Relaxed surfaces of Zr6Al2O (Fm-3m)

Miller indices refer to the conventional cell with roughly a = 8.8 Å. A slab's termination, or an adsorbate's site, needn't be the most stable one. Unless it was free, the lattice is the bulk crystal's, which may come from another functional.

A (111) slab (12 Al, 6 O and 36 Zr atoms), relaxed in r2SCAN:
54
Lattice="6.2555 0 0 0 10.8349 0 0 0 30.3228" pbc="T T F"
O 0 10.795 7.802
Zr 1.565 0.92 8.764
Zr 4.69 0.92 8.764
Zr 0 8.962 8.764
Al 0 3.62 8.874
Zr 3.128 3.681 8.885
Zr 1.604 6.282 8.874
Zr 4.652 6.282 8.874
Al 3.128 9.011 8.917
Zr 3.128 0.045 11.314
Zr 1.605 2.687 11.298
Zr 4.65 2.687 11.298
Al 3.128 5.418 11.32
Zr 0 5.457 11.292
Zr 1.528 8.097 11.31
Zr 4.727 8.097 11.31
Al 0 10.828 11.286
O 0 3.61 12.6
O 3.128 9.025 12.6
Zr 0 1.76 13.907
Al 3.128 1.801 13.889
Zr 1.599 4.534 13.913
Zr 4.657 4.534 13.913
Al 0 7.224 13.894
Zr 3.128 7.187 13.925
Zr 1.529 9.955 13.913
Zr 4.727 9.955 13.913
Zr 1.529 0.879 16.41
Zr 4.727 0.879 16.41
Al 0 3.611 16.428
Zr 3.128 3.648 16.398
Zr 1.599 6.301 16.41
Zr 4.657 6.301 16.41
Al 3.128 9.034 16.434
Zr 0 9.075 16.416
O 3.128 1.809 17.722
O 0 7.225 17.722
Al 0 0.007 19.036
Zr 1.528 2.737 19.013
Zr 4.727 2.737 19.013
Zr 0 5.378 19.03
Al 3.128 5.416 19.003
Zr 1.605 8.148 19.025
Zr 4.65 8.148 19.025
Zr 3.128 10.79 19.009
Al 3.128 1.824 21.406
Zr 1.604 4.553 21.449
Zr 4.652 4.553 21.449
Al 0 7.215 21.449
Zr 3.128 7.154 21.437
Zr 0 1.872 21.559
Zr 1.565 9.915 21.559
Zr 4.69 9.915 21.559
O 0 0.039 22.52

A (111) slab (6 Al, 3 O and 18 Zr atoms), relaxed in r2SCAN with the first 9 atoms held:
27
Lattice="6.2555 0 0 -3.1278 5.4174 0 0 0 29.0459" pbc="T T F"
O 0 3.612 12.608
Zr 0 1.761 13.916
Al 3.128 1.806 13.884
Zr -1.603 4.537 13.916
Zr 1.603 4.537 13.916
Zr 1.525 0.88 16.407
Zr 4.731 0.88 16.407
Al 0 3.612 16.438
Zr 3.128 3.657 16.407
O 0 0 7.755
Zr 1.565 0.904 8.767
Zr 4.69 0.904 8.767
Zr 3.128 3.61 8.767
Al 0 3.612 8.937
Al 0 0 11.293
Zr 3.128 0.049 11.312
Zr 1.606 2.684 11.312
Zr 4.649 2.684 11.312
O 3.128 1.806 17.722
Al 0 0 19.017
Zr -1.526 2.73 19.023
Zr 1.526 2.73 19.023
Zr 0 5.374 19.023
Zr 0 1.759 21.441
Zr -1.605 4.538 21.441
Zr 1.605 4.538 21.441
Al 3.128 1.806 21.479

A (100) slab (6 Al, 3 O and 18 Zr atoms), relaxed in r2SCAN with the first 9 atoms held:
27
Lattice="6.2555 0 0 0 6.2555 0 0 0 26.1133" pbc="T T F"
Zr 3.128 3.128 11.923
Zr 0 0 12.033
Al 3.128 0 11.978
Al 0 3.128 11.978
Zr 1.525 1.525 14.19
Zr 4.731 1.525 14.19
O 3.128 3.128 14.19
Zr 1.525 4.731 14.19
Zr 4.731 4.731 14.19
Zr 0 0 7.562
Zr 3.128 3.128 7.553
Al 3.128 0 7.736
Al 0 3.128 7.736
Zr 1.606 1.606 9.734
Zr 4.649 1.606 9.734
Zr 1.606 4.649 9.734
Zr 4.649 4.649 9.734
O 0 0 9.757
Zr 0 0 16.414
Zr 3.128 3.128 16.423
Al 3.128 0 16.467
Al 0 3.128 16.467
Zr 1.567 1.567 18.505
Zr 4.688 1.567 18.505
Zr 1.567 4.688 18.505
Zr 4.688 4.688 18.505
O 0 0 18.898

A (110) slab (8 Al, 4 O and 24 Zr atoms), relaxed in r2SCAN:
36
Lattice="6.2555 0 0 0 8.8466 0 0 0 27.4332" pbc="T T F"
Zr 1.463 0 7.693
Zr 4.792 0 7.693
Zr 3.128 2.315 9
O 3.128 4.423 8.986
Zr 3.128 6.532 9
Al 0 2.133 9.118
Al 0 6.714 9.118
Zr 1.613 0 10.59
Zr 4.643 0 10.59
Zr 1.54 4.423 10.612
Zr 4.716 4.423 10.612
Al 3.128 2.238 12.104
Al 3.128 6.609 12.104
O 0 0 12.152
Zr 0 2.277 12.205
Zr 0 6.569 12.205
Zr 1.596 0 13.742
Zr 4.66 0 13.742
Zr 1.532 4.423 13.691
Zr 4.723 4.423 13.691
Zr 3.128 2.146 15.228
Zr 3.128 6.701 15.228
Al 0 2.185 15.329
O 3.128 4.423 15.281
Al 0 6.661 15.329
Zr 1.588 0 16.822
Zr 4.668 0 16.822
Zr 1.515 4.423 16.843
Zr 4.74 4.423 16.843
Al 3.128 2.29 18.315
Al 3.128 6.556 18.315
O 0 0 18.448
Zr 0 2.109 18.434
Zr 0 6.738 18.434
Zr 1.664 4.423 19.74
Zr 4.591 4.423 19.74

A (331) slab (12 Al, 6 O and 36 Zr atoms), relaxed in r2SCAN with the first 19 atoms held:
54
Lattice="6.2555 0 0 3.1278 13.6336 0 0 0 28.1164" pbc="T T F"
O 6.256 1.435 12.029
Zr 1.525 6.09 12.498
Zr 4.731 6.09 12.498
Zr 3.128 12.862 12.549
Al 6.256 12.916 12.536
Zr 3.128 8.664 13.538
Zr 1.603 1.803 13.589
Zr 4.653 1.803 13.589
Al 6.256 8.611 13.551
O 3.128 6.458 14.058
Zr 4.653 11.113 14.528
Zr 7.858 11.113 14.528
Zr 3.128 4.252 14.578
Al 6.256 4.305 14.566
Al 0 0 15.58
Zr 3.128 0.054 15.568
Zr 4.731 6.826 15.618
Zr 7.78 6.826 15.618
O 6.256 11.481 16.088
Zr 1.451 0.436 7.674
Zr 4.804 0.436 7.674
Al 6.256 2.858 8.535
Zr 3.128 2.846 8.641
Zr 6.256 12.127 9.507
Al 3.128 12.3 9.533
Zr 1.588 5.309 9.579
Zr 4.667 5.309 9.579
O 6.256 10.058 9.946
Zr 1.616 1.063 10.521
Zr 4.639 1.063 10.521
Zr 6.256 8.011 10.468
Al 3.128 7.825 10.59
Al 3.128 3.611 11.513
Zr 6.256 3.641 11.529
Zr 4.675 10.405 11.539
Zr 7.836 10.405 11.539
Zr 1.591 2.5 16.578
Zr 4.664 2.5 16.578
Al 3.128 9.307 16.619
Zr 6.256 9.273 16.588
Al 3.128 5.08 17.498
Zr 6.256 4.905 17.633
Zr 4.645 11.861 17.601
Zr 7.866 11.861 17.601
O 6.256 2.848 18.133
Al 3.128 0.648 18.559
Zr 6.256 0.795 18.635
Zr 4.682 7.513 18.616
Zr 7.829 7.513 18.616
Al 6.256 10.138 19.526
Zr 3.128 10.127 19.664
O 3.128 8.076 19.878
Zr 4.835 12.553 20.453
Zr 7.676 12.553 20.453
